Relaxed structures: Y2Pt8P

One point defect at a time was put into Y2Pt8P: Pt vacancy (site 2 of 5); Pt vacancy (site 4 of 5); N interstitial. The perfect cell has 33 atoms. Its lattice was held, and the atoms relaxed.

A neutral Pt vacancy (site 2 of 5) in Y2Pt8P (Cm), 33-atom cell, relaxed in r2SCAN:
32
Lattice="-4.2591 0 5.3705 4.2591 8.5961 2.6853 -4.2591 8.5961 -2.6853" pbc="T T T"
Pt -2.127 6.732 0.139
Pt -2.127 10.46 0.139
Pt -4.246 8.596 0.176
Pt -0.028 8.596 0.211
Pt -2.126 4.14 1.142
Pt -2.126 13.052 1.142
P -6.36 8.596 1.307
P -2.152 8.596 1.495
Pt -4.271 3.43 2.593
Pt 0.002 3.441 2.6
Y -4.276 6.432 2.633
Y 0.02 6.43 2.621
Y -4.276 10.76 2.633
Y 0.02 10.763 2.621
Pt -4.271 13.763 2.593
Pt 0.002 13.751 2.6
Pt -2.135 1.867 2.723
Pt -2.135 15.325 2.723
Pt 2.15 8.596 3.408
Pt -6.381 8.596 3.497
Pt -2.138 4.429 3.827
Pt -2.138 12.763 3.827
Y -4.244 2.144 5.317
Pt -4.258 5.158 5.282
Pt -2.137 6.741 5.335
Pt -2.137 10.451 5.335
Pt -4.258 12.034 5.282
Y -4.244 15.049 5.317
Pt 0.007 8.596 5.498
Pt -2.133 4.119 6.506
Pt -2.133 13.073 6.506
P -2.134 8.596 6.578

A neutral Pt vacancy (site 2 of 5) in Y2Pt8P (Cm), 33-atom cell, relaxed in PBEsol:
32
Lattice="-4.2349 0 5.3406 4.2349 8.5348 2.6703 -4.2349 8.5348 -2.6703" pbc="T T T"
Pt -2.118 6.682 0.132
Pt -4.223 8.535 0.143
Pt -2.118 10.388 0.132
Pt -0.03 8.535 0.177
Pt -2.113 4.126 1.153
Pt -2.113 12.944 1.153
P -6.329 8.535 1.303
P -2.138 8.535 1.503
Pt -4.247 3.413 2.579
Pt 0.002 3.424 2.591
Y -4.249 6.404 2.621
Y 0.017 6.403 2.612
Y -4.249 10.666 2.621
Y 0.017 10.667 2.612
Pt 0.002 13.645 2.591
Pt -4.247 13.656 2.579
Pt -2.121 1.859 2.699
Pt -2.121 15.21 2.699
Pt 2.145 8.535 3.398
Pt -6.35 8.535 3.49
Pt -2.127 4.38 3.822
Pt -2.127 12.69 3.822
Y -4.219 2.123 5.286
Pt -4.234 5.12 5.257
Pt -2.124 6.693 5.284
Pt -2.124 10.376 5.284
Pt -4.234 11.95 5.257
Y -4.219 14.947 5.286
Pt 0.008 8.535 5.43
Pt -2.12 4.112 6.487
P -2.121 8.535 6.542
Pt -2.12 12.957 6.487

A neutral Pt vacancy (site 4 of 5) in Y2Pt8P (Cm), 33-atom cell, relaxed in r2SCAN:
32
Lattice="-4.2591 0 5.3705 4.2591 8.5961 2.6853 -4.2591 8.5961 -2.6853" pbc="T T T"
Pt -2.128 10.464 -0.006
Pt -2.123 6.718 0.148
Pt -4.252 8.588 0.089
Pt 0.05 8.677 0.091
Pt -2.152 4.145 1.211
P -6.388 8.553 1.238
Pt -2.116 12.928 1.228
P -2.134 8.642 1.312
Pt -4.339 3.359 2.64
Pt -0.003 3.444 2.626
Pt 0.002 13.737 2.629
Pt -4.265 13.753 2.588
Pt -2.126 15.326 2.579
Pt -2.132 1.864 2.721
Y -4.257 6.372 2.665
Y 0.017 6.48 2.65
Y -4.278 10.747 2.655
Y -0.027 10.754 2.669
Pt 2.134 8.64 3.319
Pt -6.387 8.511 3.429
Pt -2.154 8.68 3.499
Pt -6.376 4.433 3.891
Pt -2.159 4.38 3.895
Pt -6.346 12.788 3.912
Pt -2.145 12.836 3.934
Y -4.221 2.141 5.345
Pt -4.177 11.952 5.342
Y -4.281 14.979 5.31
Pt -4.256 5.137 5.366
Pt -2.139 6.736 5.414
Pt -0.044 8.655 5.426
P -2.113 8.771 6.472

A neutral Pt vacancy (site 4 of 5) in Y2Pt8P (Cm), 33-atom cell, relaxed in PBEsol:
32
Lattice="-4.2349 0 5.3406 4.2349 8.5348 2.6703 -4.2349 8.5348 -2.6703" pbc="T T T"
Pt 0.003 5.089 0.013
Pt -4.23 8.515 0.047
Pt -2.133 10.39 -0.017
Pt -2.103 6.667 0.138
Pt 0.034 8.622 0.072
Pt -2.154 4.137 1.226
P -6.347 8.488 1.229
Pt -2.089 12.815 1.235
P -2.137 8.58 1.316
Pt -2.123 15.21 2.549
Pt -4.32 3.311 2.638
Pt -0.003 3.449 2.614
Y 0.009 6.465 2.641
Y -4.268 10.658 2.618
Pt -4.238 13.641 2.565
Pt 0.001 13.647 2.619
Pt -2.103 1.853 2.69
Y -4.229 6.325 2.665
Y -0.026 10.673 2.657
Pt 2.131 8.579 3.292
Pt -6.345 8.446 3.418
Pt -2.15 8.636 3.5
Pt -2.158 4.332 3.892
Pt -6.342 4.383 3.888
Pt -6.298 12.712 3.908
Pt -2.13 12.756 3.927
Y -4.183 2.111 5.338
Pt -4.146 11.839 5.311
Y -4.253 14.869 5.272
Pt -2.125 6.689 5.387
Pt -0.029 8.606 5.353
P -2.096 8.746 6.412

A neutral N interstitial in Y2Pt8P (Cm), 33-atom cell, relaxed in r2SCAN:
34
Lattice="-4.2591 0 5.3705 4.2591 8.5961 2.6853 -4.2591 8.5961 -2.6853" pbc="T T T"
Pt -4.256 8.596 -0.136
Pt -2.143 6.72 0.054
Pt 0.011 8.596 0.076
Pt -2.143 10.472 0.054
Pt -2.175 4.193 1.203
P -6.475 8.596 1.187
P -2.014 8.596 1.249
Pt -2.175 12.999 1.203
N -5.005 8.596 2.087
Pt -2.227 1.864 2.635
Pt -0.047 3.391 2.628
Pt -4.319 3.475 2.613
Y -0.015 6.401 2.638
Y -0.015 10.791 2.638
Pt -4.319 13.717 2.613
Pt -0.047 13.801 2.628
Pt -2.227 15.328 2.635
Y -4.229 6.492 2.66
Y -4.229 10.7 2.66
Pt -6.694 8.596 3.419
Pt -2.073 8.596 3.411
Pt 2.084 8.596 3.357
Pt -2.175 4.33 3.901
Pt -2.175 12.863 3.901
Y -4.347 2.165 5.311
Pt -4.301 5.137 5.302
Pt -0.072 8.596 5.348
Pt -4.301 12.055 5.302
Y -4.347 15.027 5.311
Pt -2.171 6.688 5.36
Pt -2.171 10.504 5.36
Pt -2.184 4.172 6.579
P -2.148 8.596 6.56
Pt -2.184 13.02 6.579

A neutral N interstitial in Y2Pt8P (Cm), 33-atom cell, relaxed in PBEsol:
34
Lattice="-4.2349 0 5.3406 4.2349 8.5348 2.6703 -4.2349 8.5348 -2.6703" pbc="T T T"
Pt -4.231 8.535 -0.143
Pt -2.135 6.661 0.047
Pt -0.003 8.535 0.044
Pt -2.135 10.408 0.047
Pt -2.166 4.171 1.204
P -6.453 8.535 1.195
P -2.019 8.535 1.246
Pt -2.166 12.899 1.204
N -4.937 8.535 2.05
Pt -2.21 1.855 2.616
Pt -4.296 3.447 2.597
Pt -0.049 3.38 2.61
Y -4.21 6.438 2.645
Y -0.019 6.374 2.617
Y -4.21 10.632 2.645
Y -0.019 10.696 2.617
Pt -4.296 13.622 2.597
Pt -0.049 13.689 2.61
Pt -2.21 15.214 2.616
Pt -6.586 8.535 3.426
Pt -2.079 8.535 3.405
Pt 2.075 8.535 3.354
Pt -2.166 4.29 3.886
Pt -2.166 12.779 3.886
Y -4.311 2.13 5.281
Pt -4.279 5.087 5.275
Pt -2.167 6.637 5.325
Pt -0.074 8.535 5.308
Pt -2.167 10.432 5.325
Pt -4.279 11.983 5.275
Y -4.311 14.939 5.281
Pt -2.171 4.157 6.55
P -2.148 8.535 6.531
Pt -2.171 12.913 6.55
